Relaxed surfaces of TiFe (Pm-3m)

Miller indices refer to the conventional cell with roughly a = 2.9 Å. A slab's termination, or an adsorbate's site, needn't be the most stable one. Unless it was free, the lattice is the bulk crystal's, which may come from another functional.

A (110) slab (8 Fe and 8 Ti atoms), relaxed in r2SCAN:
16
Lattice="2.9379 0 0 0 4.1548 0 0 0 29.2418" pbc="T T F"
Ti 0 2.077 7.32
Fe 1.469 0 7.534
Ti 0 0 9.407
Fe 1.469 2.077 9.441
Fe 1.469 0 11.531
Ti 0 2.077 11.493
Ti 0 0 13.576
Fe 1.469 2.077 13.586
Fe 1.469 0 15.656
Ti 0 2.077 15.665
Ti 0 0 17.748
Fe 1.469 2.077 17.711
Fe 1.469 0 19.801
Ti 0 2.077 19.835
Fe 1.469 2.077 21.708
Ti 0 0 21.922

A (211) slab (13 Fe and 13 Ti atoms), relaxed in r2SCAN:
26
Lattice="4.1548 0 0 0 5.0886 0 0 0 29.0926" pbc="T T F"
Ti 0 1.637 7.416
Fe 0 4.319 7.628
Ti 2.077 5.055 8.495
Fe 2.077 2.473 8.574
Ti 0 3.418 9.726
Fe 0 0.88 9.758
Ti 2.077 1.701 10.924
Fe 2.077 4.259 10.969
Ti 0 0.009 12.148
Fe 0 2.551 12.164
Ti 2.077 3.391 13.34
Fe 2.077 0.85 13.353
Ti 0 1.696 14.546
Fe 0 4.24 14.546
Fe 2.077 2.542 15.74
Ti 2.077 0.001 15.753
Fe 0 0.841 16.929
Ti 0 3.383 16.944
Fe 2.077 4.222 18.124
Ti 2.077 1.691 18.169
Fe 0 2.512 19.334
Ti 0 5.063 19.367
Fe 2.077 0.92 20.518
Ti 2.077 3.426 20.598
Fe 0 4.162 21.464
Ti 0 1.755 21.676

A (111) slab (18 Fe and 18 Ti atoms), relaxed in r2SCAN:
36
Lattice="4.1548 0 0 0 7.1963 0 0 0 29.9657" pbc="T T F"
Fe 0 0.03 7.744
Ti 0 2.483 8.226
Ti 2.077 5.899 8.228
Fe 2.077 1.213 9.066
Fe 0 4.767 9.14
Ti 2.077 3.578 9.827
Ti 0 0.005 9.877
Fe 0 2.405 10.732
Fe 2.077 5.988 10.751
Ti 2.077 1.195 11.576
Ti 0 4.797 11.578
Fe 2.077 3.591 12.443
Fe 0 0.003 12.472
Ti 0 2.397 13.282
Ti 2.077 5.996 13.282
Fe 2.077 1.203 14.14
Fe 0 4.793 14.141
Ti 0 0 14.983
Ti 2.077 3.598 14.983
Fe 0 2.403 15.825
Fe 2.077 5.994 15.825
Ti 2.077 1.2 16.684
Ti 0 4.8 16.684
Fe 2.077 3.606 17.523
Fe 0 7.193 17.494
Ti 0 2.399 18.388
Ti 2.077 6.001 18.39
Fe 2.077 1.208 19.215
Fe 0 4.792 19.234
Ti 2.077 3.618 20.139
Ti 0 7.191 20.089
Fe 0 2.43 20.826
Fe 2.077 5.983 20.9
Ti 2.077 1.297 21.738
Ti 0 4.713 21.739
Fe 0 7.166 22.222

A (210) slab (24 Fe and 24 Ti atoms), relaxed in r2SCAN:
48
Lattice="2.9379 0 0 0 13.1386 0 0 0 30.4663" pbc="T T F"
Ti 0 0.301 7.445
Fe 1.469 1.929 8.222
Fe 1.469 8.639 8.219
Ti 0 3.967 8.616
Ti 0 10.478 8.599
Fe 1.469 12.507 9.294
Fe 1.469 5.766 9.421
Ti 0 7.834 9.882
Ti 0 1.346 10.061
Fe 1.469 9.872 10.608
Fe 1.469 3.293 10.691
Ti 0 5.258 11.271
Ti 0 11.814 11.254
Fe 1.469 0.652 11.994
Fe 1.469 7.235 11.964
Ti 0 2.652 12.647
Ti 0 9.178 12.555
Fe 1.469 11.16 13.237
Fe 1.469 4.602 13.305
Ti 0 6.572 13.913
Ti 0 13.132 13.912
Fe 1.469 1.975 14.601
Fe 1.469 8.537 14.562
Ti 0 10.493 15.198
Ti 0 3.96 15.268
Fe 1.469 5.915 15.904
Fe 1.469 12.477 15.865
Ti 0 1.32 16.554
Ti 0 7.881 16.553
Fe 1.469 3.292 17.229
Fe 1.469 9.851 17.161
Ti 0 11.801 17.819
Ti 0 5.275 17.911
Fe 1.469 0.662 18.472
Fe 1.469 7.217 18.503
Ti 0 2.639 19.213
Ti 0 9.195 19.195
Fe 1.469 11.159 19.775
Fe 1.469 4.581 19.858
Ti 0 13.107 20.406
Ti 0 6.618 20.585
Fe 1.469 8.687 21.046
Fe 1.469 1.946 21.173
Ti 0 3.975 21.867
Ti 0 10.486 21.851
Fe 1.469 5.814 22.247
Fe 1.469 12.524 22.245
Ti 0 1.013 23.022

A (221) slab (30 Fe and 30 Ti atoms), relaxed in r2SCAN:
60
Lattice="6.5693 0 0 -2.6277 7.8832 0 0 0 29.3894" pbc="T T F"
Fe 1.017 0.214 7.674
Ti 1.254 2.7 7.945
Ti -0.045 6.46 7.899
Fe 3.226 1.102 8.512
Fe 1.935 4.994 8.533
Ti 4.001 3.518 8.715
Ti 2.624 7.456 8.767
Fe -0.637 1.98 9.357
Fe -1.96 5.911 9.359
Ti 1.325 0.429 9.826
Ti -0.025 4.377 9.782
Fe 1.976 2.853 10.294
Fe 0.661 6.783 10.302
Ti 3.946 1.326 10.738
Ti 2.629 5.246 10.738
Fe 4.586 3.717 11.258
Fe 3.257 7.654 11.271
Ti -0.004 2.188 11.751
Ti -1.322 6.126 11.755
Fe 1.971 0.659 12.283
Fe 0.65 4.594 12.263
Ti 2.629 3.066 12.73
Ti 1.314 7.008 12.724
Fe 4.6 1.536 13.238
Fe 3.284 5.472 13.238
Ti 6.567 0.001 13.711
Ti 5.255 3.939 13.715
Fe 0.658 2.411 14.211
Fe -0.656 6.349 14.211
Ti 2.628 0.876 14.695
Ti 1.314 4.817 14.695
Fe 3.283 3.286 15.178
Fe 1.97 7.224 15.178
Ti 5.258 1.751 15.678
Ti 3.942 5.696 15.674
Fe 0.655 0.216 16.152
Fe -0.656 4.163 16.151
Ti 1.314 2.627 16.666
Ti -0.001 6.569 16.659
Fe 3.285 1.092 17.106
Fe 1.978 5.041 17.127
Ti 3.95 3.509 17.634
Ti 2.632 7.447 17.639
Fe -0.629 1.981 18.118
Fe -1.958 5.918 18.131
Ti 1.309 0.425 18.651
Ti -0.002 4.389 18.651
Fe 1.966 2.852 19.088
Fe 0.652 6.782 19.096
Ti 3.93 1.322 19.564
Ti 2.653 5.258 19.607
Fe 4.587 3.724 20.03
Fe 3.264 7.655 20.033
Ti 0.003 2.179 20.622
Ti -1.373 6.117 20.674
Fe 2.029 0.65 20.878
Fe 0.692 4.641 20.856
Ti 1.373 6.935 21.445
Ti 2.673 3.175 21.491
Fe 4.238 1.538 21.715
